Relaxed structures from a DFT study of these cases:
- Ti in place of one Si atom in the top plane of the Mo/Si-terminated tetragonal MoSi2(110) surface
- Ti in place of one Si atom 2.3 Å below the Mo/Si-terminated tetragonal MoSi2(110) surface
- Ti in place of one Si atom 4.5 Å below the Mo/Si-terminated tetragonal MoSi2(110) surface

They can include metastable forms, forms that only their symmetry keeps from distorting, and reference structures, such as a clean host or a free molecule. Many lattices were held, and may come from another functional. Learned potentials proposed many of the starting structures, and made any amorphous part.

A slab (18 Mo, 35 Si and 1 Ti atoms), relaxed in rev-vdW-DF2 with the first 18 atoms held:
54
Lattice="7.8727 0 0 -3.9298 6.8142 0 0 0 24.9" pbc="T T F"
Si -0.647 1.121 5.5
Mo 1.969 1.136 5.5
Si 4.585 1.15 5.5
Mo -1.965 3.407 5.5
Si 0.651 3.421 5.5
Si 3.292 3.393 5.5
Si -3.283 5.693 5.5
Si -0.642 5.664 5.5
Mo 1.974 5.678 5.5
Mo 0 0 7.773
Si 2.616 0.014 7.773
Si -1.318 2.286 7.773
Si 1.322 2.257 7.773
Mo 3.938 2.271 7.773
Si -2.612 4.529 7.773
Mo 0.004 4.543 7.773
Si 2.62 4.557 7.773
Si 1.327 6.8 7.773
Si -0.649 1.125 10.047
Mo 1.97 1.135 10.035
Mo -1.965 3.406 10.032
Si 3.29 3.396 10.05
Si -3.28 5.687 10.05
Si -0.644 5.668 10.05
Mo 1.974 5.678 10.035
Si 4.587 1.145 10.054
Si 0.654 3.418 10.055
Si 2.623 0.004 12.324
Si -1.317 2.285 12.32
Si 1.319 2.263 12.327
Mo 3.941 2.274 12.303
Si -2.614 4.534 12.325
Mo 0.001 4.542 12.303
Si 2.626 4.546 12.324
Mo -3.926 6.808 12.301
Si 1.324 6.806 12.326
Mo 1.967 1.143 14.543
Mo 1.969 5.684 14.543
Si -0.659 1.142 14.598
Si 4.58 1.138 14.602
Mo -1.959 3.397 14.569
Si 0.665 3.42 14.602
Si 3.296 3.411 14.648
Si -3.294 5.712 14.601
Si -0.659 5.67 14.649
Mo -0.034 0.059 16.75
Mo 3.897 2.22 16.774
Si 1.322 2.262 16.834
Mo 0.07 4.553 16.774
Si 1.323 6.804 16.834
Ti -2.632 4.565 16.945
Si 2.581 0.027 16.953
Si -1.345 2.334 16.954
Si 2.628 4.594 16.952

A slab (18 Mo, 35 Si and 1 Ti atoms), relaxed in rev-vdW-DF2 with the first 18 atoms held:
54
Lattice="7.8727 0 0 -3.9298 6.8142 0 0 0 24.9" pbc="T T F"
Si -0.647 1.121 5.5
Mo 1.969 1.136 5.5
Si 4.585 1.15 5.5
Mo -1.965 3.407 5.5
Si 0.651 3.421 5.5
Si 3.292 3.393 5.5
Si -3.283 5.693 5.5
Si -0.642 5.664 5.5
Mo 1.974 5.678 5.5
Mo 0 0 7.773
Si 2.616 0.014 7.773
Si -1.318 2.286 7.773
Si 1.322 2.257 7.773
Mo 3.938 2.271 7.773
Si -2.612 4.529 7.773
Mo 0.004 4.543 7.773
Si 2.62 4.557 7.773
Si 1.327 6.8 7.773
Mo 1.971 1.133 10.039
Si 7.22 1.122 10.047
Mo -1.964 3.406 10.033
Si 0.653 3.418 10.049
Si 3.294 3.398 10.047
Mo 1.973 5.677 10.033
Si 4.59 1.145 10.051
Si -0.645 5.669 10.051
Si 4.591 5.686 10.051
Si 2.611 0.022 12.326
Mo 7.863 0.002 12.297
Si 1.319 2.263 12.327
Mo 3.941 2.281 12.297
Si 6.561 2.267 12.31
Si -2.594 4.549 12.34
Mo 0.016 4.523 12.291
Si 2.633 4.542 12.31
Si 1.3 6.795 12.34
Si 7.22 1.123 14.621
Mo 1.948 1.173 14.604
Si 4.596 1.183 14.615
Si 0.646 3.43 14.611
Si 3.293 3.399 14.621
Mo 5.902 3.368 14.559
Mo 2.011 5.664 14.559
Si 4.556 5.7 14.615
Ti -0.657 5.69 14.691
Mo 3.966 2.296 16.787
Mo 0.02 4.516 16.833
Mo 3.908 6.803 16.787
Si 1.324 2.255 16.896
Si 6.537 2.274 16.878
Si -2.564 4.544 16.851
Si 2.64 4.567 16.878
Si 1.29 6.767 16.851
Si 2.581 0.075 17.004

A slab (18 Mo, 35 Si and 1 Ti atoms), relaxed in rev-vdW-DF2 with the first 18 atoms held:
54
Lattice="7.8727 0 0 -3.9298 6.8142 0 0 0 24.9" pbc="T T F"
Si -0.647 1.121 5.5
Mo 1.969 1.136 5.5
Si 4.585 1.15 5.5
Mo -1.965 3.407 5.5
Si 0.651 3.421 5.5
Si 3.292 3.393 5.5
Si -3.283 5.693 5.5
Si -0.642 5.664 5.5
Mo 1.974 5.678 5.5
Mo 0 0 7.773
Si 2.616 0.014 7.773
Si -1.318 2.286 7.773
Si 1.322 2.257 7.773
Mo 3.938 2.271 7.773
Si -2.612 4.529 7.773
Mo 0.004 4.543 7.773
Si 2.62 4.557 7.773
Si 1.327 6.8 7.773
Mo 1.957 1.138 10.029
Si 4.579 1.161 10.043
Mo -1.96 3.419 10.029
Si 0.652 3.404 10.043
Si 3.288 3.399 10.048
Si -3.269 5.684 10.043
Mo 1.985 5.659 10.018
Si 7.204 1.115 10.069
Si -0.626 5.68 10.069
Si 2.59 0.019 12.327
Si -1.309 2.311 12.327
Si 1.322 2.271 12.335
Mo 3.919 2.306 12.317
Mo -0.006 4.505 12.317
Si 5.25 4.536 12.335
Si 2.621 4.556 12.328
Mo -3.892 6.804 12.317
Ti 5.241 0.013 12.375
Mo 1.954 1.133 14.588
Si 7.216 1.107 14.613
Mo -1.955 3.419 14.588
Si 0.652 3.404 14.639
Si 3.293 3.391 14.637
Mo 1.993 5.646 14.618
Si -3.268 5.683 14.639
Si -0.625 5.666 14.613
Si 4.572 1.173 14.666
Mo 3.94 2.269 16.789
Mo 0.008 4.542 16.785
Mo 3.942 6.811 16.785
Si 2.603 0.023 16.881
Si 1.332 2.237 16.9
Si -1.319 2.301 16.882
Si -2.599 4.51 16.9
Si 2.611 4.572 16.904
Si 1.337 6.782 16.907
